Relaxed crystal structures

MgZnO2 (Pna21), relaxed in r2SCAN+rVV10:
{"group": "Pna2_1", "cell": {"a": 5.632, "b": 6.48, "c": 5.137}, "sites": [["Zn", "4a", 0.0825, 0.1251, 0], ["Mg", "4a", 0.0864, 0.6249, -0.0002], ["O", "4a", 0.0825, 0.1267, 0.386], ["O", "4a", 0.083, 0.6232, 0.3837]]}

AgZnInTe3 (C2221), relaxed in HSEsol:
{"group": "C222_1", "cell": {"a": 6.308, "b": 18.841, "c": 6.281}, "sites": [["Ag", "4b", 0, 0.9115, 0.25], ["In", "4b", 0, 0.5851, 0.25], ["Zn", "4b", 0, 0.2513, 0.25], ["Te", "4a", 0.759, 0, 0], ["Te", "8c", 0.2478, 0.8266, -0.0017]]}

AgZnInTe3 (Cm), relaxed in HSEsol:
{"group": "Cm", "cell": {"a": 14.745, "b": 4.431, "c": 6.336, "beta": 115.55}, "sites": [["Ag", "2a", 0, 0, 0], ["Zn", "2a", 0.3385, 0, 0.3377], ["In", "2a", 0.6682, 0, 0.6543], ["Te", "2a", 0.1739, 0, 0.9332], ["Te", "2a", 0.4947, 0, 0.2482], ["Te", "2a", 0.8369, 0, 0.5661]]}
